Relaxed structures from a DFT study of these cases:
- MoCl5 adsorbed on a full inhibitor layer of HCOOH (bound by HCOOH + OH* → CHO2* + H2O; 4.5 per nm²) on amorphous Al2O3 with 7.2 OH per nm²
- the reaction [CHO2]* + MoCl5 → Cl* + [CHO2]MoCl4* at a full inhibitor layer of HCOOH (bound by HCOOH + OH* → CHO2* + H2O; 4.5 per nm²) on amorphous Al2O3 with 7.2 OH per nm²
- the reaction O-H* + MoCl5 → O-MoCl4* + HCl at a full inhibitor layer of HCOOH (bound by HCOOH + OH* → CHO2* + H2O; 4.5 per nm²) on amorphous Al2O3 with 7.2 OH per nm²
- MoCl5 adsorbed on a full inhibitor layer of HCOOH (bound by HCOOH + OH* → CHO2* + H2O; 4.5 per nm²), less one molecule per cell, on amorphous Al2O3 with 7.2 OH per nm²
- the reaction [CHO2]* + MoCl5 → Cl* + [CHO2]MoCl4* at a full inhibitor layer of HCOOH (bound by HCOOH + OH* → CHO2* + H2O; 4.5 per nm²), less one molecule per cell, on amorphous Al2O3 with 7.2 OH per nm²
- the reaction MoCl5 → MoCl4* + Cl* at a full inhibitor layer of HCOOH (bound by HCOOH + OH* → CHO2* + H2O; 4.5 per nm²), less one molecule per cell, on amorphous Al2O3 with 7.2 OH per nm²
- the reaction O-H* + MoCl5 → O-MoCl4* + HCl at a full inhibitor layer of HCOOH (bound by HCOOH + OH* → CHO2* + H2O; 4.5 per nm²), less one molecule per cell, on amorphous Al2O3 with 7.2 OH per nm²

They can include metastable forms and reference structures, such as a clean host or a free molecule. Learned potentials proposed many of the starting structures, and made any amorphous part.

A slab (Al36C4H14O65), relaxed in r2SCAN+rVV10 with the first 52 atoms held:
119
Lattice="10.3634 0 0 -0.0736 10.699 0 0 0 27.5" pbc="T T F"
H 0.559 4.656 6
H 9.607 0.713 6.199
H 5.632 10.403 6.731
O 0.467 5.129 6.829
O 9.748 10.666 6.761
H 9.216 6.821 7.071
O 5.081 10.394 7.52
H 5.85 3.325 7.611
H 1.074 0.032 7.696
O 8.667 6.339 7.703
O 9.895 2.857 7.856
O 7.309 9.059 7.923
O 7.394 1.112 8.008
O 5.21 2.731 8.013
O 2.407 3.369 8.13
Al 9.449 4.684 8.081
Al 1.776 5.05 8.104
O 2.843 6.349 8.106
Al 8.641 10.293 8.097
O 1.708 0.529 8.281
Al 1.059 2.227 8.485
Al 5.694 1.061 8.626
O 7.882 4.029 8.639
O 9.609 8.793 8.656
Al 8.473 2.212 8.85
Al 5.698 9.097 8.78
Al 8.071 7.672 8.858
O 3.776 9.044 9.201
Al 3.864 3.176 9.336
O 0.419 4.942 9.326
O 9.387 0.712 9.424
Al 3.141 7.388 9.432
O 4.031 1.361 9.509
O 6.329 7.542 9.528
Al 2.936 10.63 9.5
O 5.972 10.427 9.972
Al 6.879 4.149 10.114
O 0.801 2.328 10.245
O 5.134 4.168 10.174
Al 10.305 8.272 10.16
O 1.593 7.613 10.329
O 9.011 7.104 10.36
O 7.605 2.534 10.503
O 2.728 4.054 10.619
Al 0.226 0.58 10.739
O 4.096 6.629 10.674
Al 0.954 4.024 10.781
O 1.936 10.629 10.955
O 7.274 5.504 11.122
Al 5.875 6.843 11.183
O 9.971 9.604 11.252
Al 4.009 4.947 11.604
Al 5.909 10.123 11.636
Al 8.885 5.933 11.692
O 10.062 4.563 11.94
Al 8.035 1.814 12.11
Al 1.98 7.277 12.072
O 6.386 8.44 12.168
O 9.75 1.279 12.277
O 4.399 10.522 12.467
O 6.89 0.551 12.594
O 2.477 5.657 12.561
O 5.236 5.976 12.623
O 0.281 7.466 12.688
Al 2.554 10.405 12.707
O 4.49 3.606 12.792
Al 10.081 9.169 12.902
O 2.75 8.524 13.043
O 2.299 1.464 13.212
O 7.599 3.143 13.156
O 8.626 5.96 13.487
O 0.88 10.224 13.581
Al 3.489 2.556 13.762
Al 6.005 3.357 13.774
Al 9.7 4.363 13.783
Al 7.071 8.49 13.835
Al 0.435 1.21 13.867
Al 5.306 0.232 14.018
O 8.811 8.666 13.983
O 0.207 2.91 14.348
Al 2.264 5.42 14.294
Al 5.145 6.154 14.327
O 5.049 1.916 14.478
O 0.562 5.52 14.523
Al 9.993 7.061 14.461
H 1.607 3.365 14.779
O 2.577 3.728 14.774
O 6.509 7.146 14.797
O 6.513 9.921 14.763
O 3.63 10.126 14.796
O 6.046 4.722 14.923
O 3.505 6.583 14.874
Al 2.806 8.371 14.891
O 9.126 1.002 15.088
Al 7.664 5.646 15.074
O 1.034 8.013 15.237
O 8.685 4.199 15.316
H 3.226 10.634 15.52
Al 7.881 10.581 15.724
O 1.521 1.015 15.798
Al 9.35 2.649 15.83
O 8.884 6.736 15.92
H 0.976 7.96 16.244
H 8.593 7.574 16.331
O 3.239 8.52 16.696
C 1.304 1.669 16.841
O 8.467 9.252 16.776
O 6.88 0.786 16.889
O 0.37 2.509 17.015
O 8.113 2.609 17.26
C 7.175 1.842 17.526
H 1.979 1.532 17.696
C 2.557 8.241 17.748
O 1.363 7.936 17.781
C 9.148 9.577 17.864
O 9.5 0.017 18.164
H 6.529 2.094 18.373
H 9.439 8.706 18.465
H 3.128 8.302 18.688

A slab (Al36C4H14O65), relaxed in r2SCAN+rVV10 with the first 52 atoms held:
119
Lattice="10.3634 0 0 -0.0736 10.699 0 0 0 27.5" pbc="T T F"
H 0.559 4.656 6
H 9.607 0.713 6.199
H 5.632 10.403 6.731
O 0.467 5.129 6.829
O 9.748 10.666 6.761
H 9.216 6.821 7.071
O 5.081 10.394 7.52
H 5.85 3.325 7.611
H 1.074 0.032 7.696
O 8.667 6.339 7.703
O 9.895 2.857 7.856
O 7.309 9.059 7.923
O 7.394 1.112 8.008
O 5.21 2.731 8.013
O 2.407 3.369 8.13
Al 9.449 4.684 8.081
Al 1.776 5.05 8.104
O 2.843 6.349 8.106
Al 8.641 10.293 8.097
O 1.708 0.529 8.281
Al 1.059 2.227 8.485
Al 5.694 1.061 8.626
O 7.882 4.029 8.639
O 9.609 8.793 8.656
Al 8.473 2.212 8.85
Al 5.698 9.097 8.78
Al 8.071 7.672 8.858
O 3.776 9.044 9.201
Al 3.864 3.176 9.336
O 0.419 4.942 9.326
O 9.387 0.712 9.424
Al 3.141 7.388 9.432
O 4.031 1.361 9.509
O 6.329 7.542 9.528
Al 2.936 10.63 9.5
O 5.972 10.427 9.972
Al 6.879 4.149 10.114
O 0.801 2.328 10.245
O 5.134 4.168 10.174
Al 10.305 8.272 10.16
O 1.593 7.613 10.329
O 9.011 7.104 10.36
O 7.605 2.534 10.503
O 2.728 4.054 10.619
Al 0.226 0.58 10.739
O 4.096 6.629 10.674
Al 0.954 4.024 10.781
O 1.936 10.629 10.955
O 7.274 5.504 11.122
Al 5.875 6.843 11.183
O 9.971 9.604 11.252
Al 4.009 4.947 11.604
Al 5.902 10.137 11.646
Al 8.885 5.927 11.683
O 10.063 4.565 11.936
Al 8.055 1.808 12.109
Al 1.992 7.288 12.076
O 6.378 8.442 12.171
O 9.77 1.276 12.285
O 4.393 10.523 12.507
O 6.919 0.543 12.577
O 2.485 5.665 12.562
O 5.238 5.973 12.62
O 0.29 7.468 12.683
Al 2.54 10.408 12.683
O 4.498 3.597 12.8
Al 10.082 9.172 12.898
O 2.746 8.54 13.061
O 2.323 1.443 13.235
O 7.623 3.145 13.158
O 8.626 5.956 13.481
O 0.883 10.216 13.578
Al 3.511 2.539 13.784
Al 6.02 3.337 13.774
Al 9.695 4.353 13.776
Al 7.078 8.489 13.83
Al 0.454 1.201 13.911
O 8.822 8.638 13.974
Al 5.29 0.184 14.076
O 0.211 2.917 14.345
Al 2.268 5.416 14.292
Al 5.151 6.147 14.322
Al 9.975 7.048 14.424
O 5.074 1.894 14.485
O 0.564 5.521 14.515
H 1.607 3.364 14.767
O 2.58 3.724 14.769
O 6.514 7.143 14.798
O 6.568 9.924 14.766
O 6.054 4.715 14.915
O 3.513 6.586 14.876
Al 2.848 8.371 14.914
O 3.826 9.967 14.944
O 9.12 1.019 15.094
Al 7.663 5.641 15.073
O 1.028 8.012 15.222
O 8.69 4.208 15.323
O 1.426 0.998 15.735
Al 7.899 10.593 15.736
Al 9.354 2.66 15.837
O 8.893 6.737 15.918
H 3.777 10.282 15.909
H 0.96 7.954 16.183
H 8.585 7.583 16.295
C 1.28 1.645 16.792
O 2.941 8.334 16.808
O 8.535 9.259 16.759
O 6.922 0.757 16.937
O 0.376 2.514 17.014
O 8.11 2.617 17.27
O 3.704 10.343 17.463
H 1.992 1.469 17.607
C 7.187 1.832 17.551
C 3.276 9.21 17.689
C 9.27 9.535 17.819
O 9.563 10.648 18.186
H 6.532 2.083 18.392
H 9.597 8.625 18.353
H 3.154 8.873 18.73

A slab (Al36C4Cl5H14MoO65, net moment 1 μB), relaxed in r2SCAN+rVV10 with the first 52 atoms held:
125
Lattice="10.3634 0 0 -0.0736 10.699 0 0 0 30" pbc="T T F"
H 0.559 4.656 6
H 9.607 0.713 6.199
H 5.632 10.403 6.731
O 0.467 5.129 6.829
O 9.748 10.666 6.761
H 9.216 6.821 7.071
O 5.081 10.394 7.52
H 5.85 3.325 7.611
H 1.074 0.032 7.696
O 8.667 6.339 7.703
O 9.895 2.857 7.856
O 7.309 9.059 7.923
O 7.394 1.112 8.008
O 5.21 2.731 8.013
O 2.407 3.369 8.13
Al 9.449 4.684 8.081
Al 1.776 5.05 8.104
O 2.843 6.349 8.106
Al 8.641 10.293 8.097
O 1.708 0.529 8.281
Al 1.059 2.227 8.485
Al 5.694 1.061 8.626
O 7.882 4.029 8.639
O 9.609 8.793 8.656
Al 8.473 2.212 8.85
Al 5.698 9.097 8.78
Al 8.071 7.672 8.858
O 3.776 9.044 9.201
Al 3.864 3.176 9.336
O 0.419 4.942 9.326
O 9.387 0.712 9.424
Al 3.141 7.388 9.432
O 4.031 1.361 9.509
O 6.329 7.542 9.528
Al 2.936 10.63 9.5
O 5.972 10.427 9.972
Al 6.879 4.149 10.114
O 0.801 2.328 10.245
O 5.134 4.168 10.174
Al 10.305 8.272 10.16
O 1.593 7.613 10.329
O 9.011 7.104 10.36
O 7.605 2.534 10.503
O 2.728 4.054 10.619
Al 0.226 0.58 10.739
O 4.096 6.629 10.674
Al 0.954 4.024 10.781
O 1.936 10.629 10.955
O 7.274 5.504 11.122
Al 5.875 6.843 11.183
O 9.971 9.604 11.252
Al 4.009 4.947 11.604
Al 5.954 10.107 11.643
Al 8.887 5.936 11.696
O 10.06 4.568 11.957
Al 8.059 1.83 12.113
Al 2.017 7.296 12.057
O 6.441 8.389 12.169
O 9.764 1.29 12.273
O 4.41 10.514 12.423
O 6.929 0.559 12.573
O 2.457 5.658 12.552
O 5.247 5.965 12.623
O 0.341 7.519 12.696
Al 2.555 10.416 12.694
O 4.467 3.595 12.767
Al 10.084 9.195 12.91
O 2.815 8.533 13.007
O 2.266 1.494 13.168
O 7.626 3.154 13.205
O 8.714 6.076 13.491
O 0.883 10.246 13.566
Al 3.474 2.542 13.745
Al 5.978 3.296 13.729
Al 9.586 4.445 13.832
Al 7.12 8.306 13.84
Al 0.444 1.248 13.859
Al 5.257 0.167 14.003
O 8.862 8.646 14.087
Al 2.252 5.411 14.277
Al 5.15 6.08 14.321
O 5.028 1.869 14.406
O 0.052 2.941 14.374
Al 10.034 7.084 14.403
O 0.562 5.55 14.623
O 6.458 9.767 14.63
H 1.595 3.371 14.821
O 2.545 3.715 14.762
O 3.517 6.556 14.825
Al 2.947 8.367 14.841
O 3.643 10.13 14.769
O 6.581 6.982 14.877
O 5.861 4.573 14.954
O 9.021 0.946 15.06
O 1.151 8.065 15.183
O 8.615 4.301 15.422
Al 7.741 10.534 15.603
O 1.386 1.043 15.655
Al 7.287 5.423 15.683
H 3.501 10.499 15.701
Al 9.197 2.607 15.781
H 0.885 8.656 15.912
O 9.307 7.039 16.368
O 6.582 0.797 16.533
H 8.791 7.916 16.502
O 3.488 8.37 16.625
C 1.133 1.54 16.77
O 8.076 9.258 16.823
O 0.138 2.286 17.037
O 7.843 2.533 17.103
C 6.829 1.821 17.234
O 3.626 10.51 17.288
C 3.731 9.297 17.481
H 1.82 1.325 17.596
Cl 6.64 5.779 17.711
Cl 2.19 6.086 17.907
Cl 0.547 9.069 17.921
H 6.089 2.101 17.988
Mo 0.104 6.745 17.96
C 7.799 9.366 18.134
Cl 9.603 4.708 18.26
H 4.063 8.926 18.465
H 7.59 8.382 18.582
O 7.772 10.396 18.746
Cl 9.854 7.155 20.08

A slab (Al36C4Cl5H14MoO65, net moment 1 μB), relaxed in r2SCAN+rVV10 with the first 52 atoms held:
125
Lattice="10.3634 0 0 -0.0736 10.699 0 0 0 30" pbc="T T F"
H 0.559 4.656 6
H 9.607 0.713 6.199
H 5.632 10.403 6.731
O 0.467 5.129 6.829
O 9.748 10.666 6.761
H 9.216 6.821 7.071
O 5.081 10.394 7.52
H 5.85 3.325 7.611
H 1.074 0.032 7.696
O 8.667 6.339 7.703
O 9.895 2.857 7.856
O 7.309 9.059 7.923
O 7.394 1.112 8.008
O 5.21 2.731 8.013
O 2.407 3.369 8.13
Al 9.449 4.684 8.081
Al 1.776 5.05 8.104
O 2.843 6.349 8.106
Al 8.641 10.293 8.097
O 1.708 0.529 8.281
Al 1.059 2.227 8.485
Al 5.694 1.061 8.626
O 7.882 4.029 8.639
O 9.609 8.793 8.656
Al 8.473 2.212 8.85
Al 5.698 9.097 8.78
Al 8.071 7.672 8.858
O 3.776 9.044 9.201
Al 3.864 3.176 9.336
O 0.419 4.942 9.326
O 9.387 0.712 9.424
Al 3.141 7.388 9.432
O 4.031 1.361 9.509
O 6.329 7.542 9.528
Al 2.936 10.63 9.5
O 5.972 10.427 9.972
Al 6.879 4.149 10.114
O 0.801 2.328 10.245
O 5.134 4.168 10.174
Al 10.305 8.272 10.16
O 1.593 7.613 10.329
O 9.011 7.104 10.36
O 7.605 2.534 10.503
O 2.728 4.054 10.619
Al 0.226 0.58 10.739
O 4.096 6.629 10.674
Al 0.954 4.024 10.781
O 1.936 10.629 10.955
O 7.274 5.504 11.122
Al 5.875 6.843 11.183
O 9.971 9.604 11.252
Al 4.009 4.947 11.604
Al 5.937 10.126 11.636
Al 8.889 5.935 11.708
O 10.042 4.544 11.94
Al 8.07 1.823 12.111
Al 1.995 7.272 12.053
O 6.412 8.435 12.177
O 9.775 1.284 12.282
O 4.399 10.532 12.423
O 2.463 5.644 12.549
O 6.904 0.574 12.587
O 5.237 5.981 12.617
O 0.298 7.469 12.662
Al 2.56 10.401 12.684
O 4.509 3.588 12.765
Al 10.094 9.169 12.916
O 2.778 8.53 12.993
O 2.314 1.494 13.189
O 7.694 3.165 13.198
O 8.652 5.996 13.512
O 0.889 10.252 13.554
Al 6.039 3.338 13.73
Al 0.531 1.267 13.819
Al 3.521 2.558 13.763
Al 9.534 4.356 13.815
Al 7.101 8.421 13.841
Al 5.262 0.202 13.986
O 8.846 8.624 14.042
Al 2.242 5.413 14.279
Al 5.174 6.122 14.322
O 5.079 1.895 14.445
O 0.033 2.879 14.388
Al 9.987 7.007 14.388
O 0.539 5.481 14.532
O 6.442 9.856 14.727
O 2.571 3.717 14.772
O 3.516 6.565 14.81
O 6.557 7.099 14.846
Al 2.894 8.35 14.83
O 3.669 10.098 14.778
H 1.632 3.371 14.854
O 5.984 4.65 14.884
O 1.084 8.032 15.112
O 8.878 0.96 15.257
O 8.633 4.258 15.471
Al 7.441 5.57 15.593
O 1.358 1.043 15.689
H 3.542 10.449 15.713
Al 9.207 2.609 15.849
Al 7.603 10.6 15.817
H 0.856 8.457 15.956
O 9.087 6.841 16.172
H 8.658 7.718 16.259
O 3.275 8.341 16.649
C 1.156 1.591 16.791
O 8.013 9.201 16.912
O 6.618 0.774 16.995
O 0.189 2.372 17.076
O 7.883 2.595 17.276
O 3.619 10.452 17.332
C 6.878 1.91 17.514
Cl 6.331 5.798 17.522
Cl 1.576 5.946 17.53
C 3.539 9.236 17.527
H 1.872 1.39 17.597
Cl 0.437 9.06 17.888
C 7.673 8.843 18.089
H 6.142 2.291 18.231
Mo 10.043 6.856 18.281
H 3.705 8.833 18.54
H 6.822 9.344 18.562
O 8.267 7.96 18.731
Cl 8.912 5.027 18.76
Cl 0.396 7.064 20.424

A slab (Al36C4H14O65), relaxed in r2SCAN+rVV10 with the first 52 atoms held:
119
Lattice="10.3634 0 0 -0.0736 10.699 0 0 0 27.5" pbc="T T F"
H 0.559 4.656 6
H 9.607 0.713 6.199
H 5.632 10.403 6.731
O 0.467 5.129 6.829
O 9.748 10.666 6.761
H 9.216 6.821 7.071
O 5.081 10.394 7.52
H 5.85 3.325 7.611
H 1.074 0.032 7.696
O 8.667 6.339 7.703
O 9.895 2.857 7.856
O 7.309 9.059 7.923
O 7.394 1.112 8.008
O 5.21 2.731 8.013
O 2.407 3.369 8.13
Al 9.449 4.684 8.081
Al 1.776 5.05 8.104
O 2.843 6.349 8.106
Al 8.641 10.293 8.097
O 1.708 0.529 8.281
Al 1.059 2.227 8.485
Al 5.694 1.061 8.626
O 7.882 4.029 8.639
O 9.609 8.793 8.656
Al 8.473 2.212 8.85
Al 5.698 9.097 8.78
Al 8.071 7.672 8.858
O 3.776 9.044 9.201
Al 3.864 3.176 9.336
O 0.419 4.942 9.326
O 9.387 0.712 9.424
Al 3.141 7.388 9.432
O 4.031 1.361 9.509
O 6.329 7.542 9.528
Al 2.936 10.63 9.5
O 5.972 10.427 9.972
Al 6.879 4.149 10.114
O 0.801 2.328 10.245
O 5.134 4.168 10.174
Al 10.305 8.272 10.16
O 1.593 7.613 10.329
O 9.011 7.104 10.36
O 7.605 2.534 10.503
O 2.728 4.054 10.619
Al 0.226 0.58 10.739
O 4.096 6.629 10.674
Al 0.954 4.024 10.781
O 1.936 10.629 10.955
O 7.274 5.504 11.122
Al 5.875 6.843 11.183
O 9.971 9.604 11.252
Al 4.009 4.947 11.604
Al 5.906 10.139 11.647
Al 8.885 5.932 11.688
O 10.064 4.567 11.94
Al 8.053 1.81 12.107
Al 1.989 7.286 12.078
O 6.374 8.437 12.161
O 9.773 1.292 12.277
O 4.393 10.522 12.506
O 6.941 0.529 12.575
O 2.479 5.66 12.558
O 5.24 5.969 12.619
O 0.286 7.468 12.691
Al 2.537 10.401 12.69
O 4.496 3.598 12.802
Al 10.08 9.17 12.9
O 2.743 8.534 13.066
O 2.316 1.452 13.22
O 7.617 3.139 13.162
O 8.628 5.967 13.487
O 0.875 10.228 13.569
Al 3.507 2.537 13.779
Al 6.016 3.335 13.775
Al 9.702 4.372 13.781
Al 7.072 8.474 13.815
Al 0.455 1.217 13.878
O 8.81 8.66 13.977
Al 5.25 0.171 14.091
Al 2.271 5.41 14.289
Al 5.146 6.139 14.321
O 0.201 2.922 14.355
O 5.068 1.889 14.484
O 0.571 5.528 14.521
Al 9.998 7.063 14.454
H 1.615 3.363 14.78
O 2.583 3.719 14.773
O 6.508 7.139 14.793
O 6.532 9.896 14.759
O 6.052 4.711 14.917
O 3.51 6.572 14.863
Al 2.836 8.355 14.932
O 3.759 10.004 14.931
O 9.097 1.025 15.077
Al 7.659 5.653 15.072
O 1.025 8.038 15.243
O 8.688 4.221 15.324
O 1.427 1.017 15.711
Al 7.878 10.581 15.677
Al 9.328 2.662 15.811
O 8.889 6.742 15.919
H 3.665 10.328 15.894
H 0.828 8.211 16.19
H 8.64 7.573 16.353
O 8.687 9.393 16.737
C 1.259 1.62 16.785
O 3.078 8.288 16.784
O 6.885 0.737 16.885
O 0.299 2.423 17.045
O 8.047 2.608 17.231
O 3.553 10.379 17.441
C 7.095 1.842 17.465
H 1.984 1.451 17.591
C 9.675 9.68 17.554
O 0.271 8.961 17.738
C 3.28 9.194 17.666
H 9.572 10.641 18.09
H 6.373 2.13 18.236
H 3.203 8.843 18.706

A slab (Al36C4H14O65), relaxed in r2SCAN+rVV10 with the first 52 atoms held:
119
Lattice="10.3634 0 0 -0.0736 10.699 0 0 0 27.5" pbc="T T F"
H 0.559 4.656 6
H 9.607 0.713 6.199
H 5.632 10.403 6.731
O 0.467 5.129 6.829
O 9.748 10.666 6.761
H 9.216 6.821 7.071
O 5.081 10.394 7.52
H 5.85 3.325 7.611
H 1.074 0.032 7.696
O 8.667 6.339 7.703
O 9.895 2.857 7.856
O 7.309 9.059 7.923
O 7.394 1.112 8.008
O 5.21 2.731 8.013
O 2.407 3.369 8.13
Al 9.449 4.684 8.081
Al 1.776 5.05 8.104
O 2.843 6.349 8.106
Al 8.641 10.293 8.097
O 1.708 0.529 8.281
Al 1.059 2.227 8.485
Al 5.694 1.061 8.626
O 7.882 4.029 8.639
O 9.609 8.793 8.656
Al 8.473 2.212 8.85
Al 5.698 9.097 8.78
Al 8.071 7.672 8.858
O 3.776 9.044 9.201
Al 3.864 3.176 9.336
O 0.419 4.942 9.326
O 9.387 0.712 9.424
Al 3.141 7.388 9.432
O 4.031 1.361 9.509
O 6.329 7.542 9.528
Al 2.936 10.63 9.5
O 5.972 10.427 9.972
Al 6.879 4.149 10.114
O 0.801 2.328 10.245
O 5.134 4.168 10.174
Al 10.305 8.272 10.16
O 1.593 7.613 10.329
O 9.011 7.104 10.36
O 7.605 2.534 10.503
O 2.728 4.054 10.619
Al 0.226 0.58 10.739
O 4.096 6.629 10.674
Al 0.954 4.024 10.781
O 1.936 10.629 10.955
O 7.274 5.504 11.122
Al 5.875 6.843 11.183
O 9.971 9.604 11.252
Al 4.009 4.947 11.604
Al 8.889 5.934 11.687
Al 5.922 10.14 11.655
O 10.065 4.564 11.946
Al 8.072 1.81 12.101
Al 1.978 7.279 12.073
O 6.382 8.428 12.17
O 9.791 1.301 12.278
O 6.995 0.514 12.542
O 4.4 10.507 12.525
O 2.467 5.653 12.555
O 5.234 5.966 12.619
O 0.263 7.45 12.665
Al 2.532 10.389 12.682
O 4.494 3.592 12.793
Al 10.071 9.161 12.901
O 2.737 8.523 13.06
O 2.313 1.441 13.213
O 7.627 3.135 13.17
O 8.622 5.95 13.492
O 0.871 10.219 13.56
Al 3.499 2.532 13.762
Al 6.012 3.31 13.764
Al 9.693 4.357 13.784
Al 7.071 8.471 13.831
Al 0.462 1.207 13.88
O 8.817 8.626 14.004
Al 5.191 0.142 14.136
Al 2.262 5.398 14.282
Al 5.141 6.129 14.319
O 0.192 2.912 14.363
Al 9.975 7.07 14.438
O 5.047 1.875 14.466
O 0.562 5.53 14.536
O 6.508 9.896 14.74
H 1.605 3.347 14.777
O 2.573 3.709 14.763
O 6.518 7.114 14.79
O 6.043 4.689 14.91
O 3.5 6.559 14.861
Al 2.81 8.333 14.931
O 3.723 9.978 14.964
O 9.088 0.997 15.093
Al 7.642 5.627 15.053
O 0.997 8.051 15.199
O 8.689 4.203 15.353
O 1.43 1.007 15.693
Al 7.812 10.616 15.708
Al 9.33 2.627 15.823
O 8.889 6.714 15.946
H 3.622 10.295 15.936
H 0.704 8.539 16.006
H 9.406 6.165 16.546
O 6.722 0.923 16.709
C 1.25 1.577 16.783
O 3.025 8.245 16.794
O 0.306 2.4 17.046
O 8.241 9.495 16.992
O 8.07 2.605 17.268
C 7.013 1.953 17.378
O 0.066 9.199 17.408
O 3.514 10.332 17.458
H 1.954 1.37 17.597
C 3.233 9.145 17.677
C 9.246 9.081 17.686
H 6.268 2.288 18.11
H 8.941 8.582 18.621
H 3.153 8.795 18.718

A slab (Al36C4Cl5H14MoO65, net moment 1 μB), relaxed in r2SCAN+rVV10 with the first 52 atoms held:
125
Lattice="10.3634 0 0 -0.0736 10.699 0 0 0 30" pbc="T T F"
H 0.559 4.656 6
H 9.607 0.713 6.199
H 5.632 10.403 6.731
O 0.467 5.129 6.829
O 9.748 10.666 6.761
H 9.216 6.821 7.071
O 5.081 10.394 7.52
H 5.85 3.325 7.611
H 1.074 0.032 7.696
O 8.667 6.339 7.703
O 9.895 2.857 7.856
O 7.309 9.059 7.923
O 7.394 1.112 8.008
O 5.21 2.731 8.013
O 2.407 3.369 8.13
Al 9.449 4.684 8.081
Al 1.776 5.05 8.104
O 2.843 6.349 8.106
Al 8.641 10.293 8.097
O 1.708 0.529 8.281
Al 1.059 2.227 8.485
Al 5.694 1.061 8.626
O 7.882 4.029 8.639
O 9.609 8.793 8.656
Al 8.473 2.212 8.85
Al 5.698 9.097 8.78
Al 8.071 7.672 8.858
O 3.776 9.044 9.201
Al 3.864 3.176 9.336
O 0.419 4.942 9.326
O 9.387 0.712 9.424
Al 3.141 7.388 9.432
O 4.031 1.361 9.509
O 6.329 7.542 9.528
Al 2.936 10.63 9.5
O 5.972 10.427 9.972
Al 6.879 4.149 10.114
O 0.801 2.328 10.245
O 5.134 4.168 10.174
Al 10.305 8.272 10.16
O 1.593 7.613 10.329
O 9.011 7.104 10.36
O 7.605 2.534 10.503
O 2.728 4.054 10.619
Al 0.226 0.58 10.739
O 4.096 6.629 10.674
Al 0.954 4.024 10.781
O 1.936 10.629 10.955
O 7.274 5.504 11.122
Al 5.875 6.843 11.183
O 9.971 9.604 11.252
Al 4.009 4.947 11.604
Al 5.924 10.131 11.642
Al 8.883 5.947 11.718
O 10.059 4.58 11.953
Al 8.07 1.819 12.113
Al 1.993 7.271 12.064
O 6.407 8.427 12.156
O 9.778 1.292 12.264
O 4.401 10.502 12.481
O 6.919 0.563 12.571
O 2.48 5.648 12.56
O 5.234 5.974 12.613
O 0.278 7.448 12.661
Al 2.544 10.399 12.681
O 4.503 3.576 12.77
Al 10.093 9.161 12.9
O 2.747 8.524 13.038
O 2.311 1.459 13.191
O 7.675 3.141 13.217
O 8.623 5.961 13.565
O 0.881 10.232 13.557
Al 6.021 3.302 13.736
Al 3.511 2.527 13.759
Al 9.677 4.387 13.809
Al 7.1 8.419 13.813
Al 0.457 1.223 13.86
O 8.842 8.604 13.998
Al 5.275 0.16 14.054
Al 2.278 5.404 14.294
Al 5.153 6.12 14.313
O 0.145 2.917 14.355
Al 10.02 7.072 14.429
O 5.07 1.871 14.455
O 0.579 5.535 14.522
O 6.535 9.846 14.707
H 1.633 3.355 14.803
O 2.586 3.709 14.762
O 3.518 6.569 14.849
O 6.534 7.1 14.802
O 6.019 4.66 14.861
Al 2.848 8.344 14.895
O 3.747 10.014 14.88
O 9.05 0.983 15
Al 7.559 5.599 15.238
O 1.042 8.065 15.193
O 8.749 4.273 15.463
O 1.447 1.057 15.664
Al 7.85 10.548 15.666
Al 9.256 2.592 15.77
H 3.638 10.362 15.814
H 0.791 8.519 16.046
O 9.053 6.736 16.075
O 3.158 8.288 16.746
O 6.733 0.645 16.803
C 1.212 1.596 16.762
O 8.741 9.514 16.765
O 0.185 2.306 17.029
O 7.877 2.524 17.055
C 6.915 1.781 17.33
O 0.5 9.406 17.421
O 3.584 10.368 17.421
Cl 6.839 5.74 17.546
C 9.727 9.831 17.547
H 1.928 1.465 17.58
C 3.367 9.157 17.642
Mo 9.274 6.031 17.74
Cl 1.179 6.088 17.716
H 6.178 2.117 18.067
H 9.482 10.517 18.375
H 3.906 0.613 18.614
H 3.363 8.795 18.678
Cl 9.246 4.203 19.042
Cl 9.006 7.554 19.351
Cl 4.066 1.53 19.596
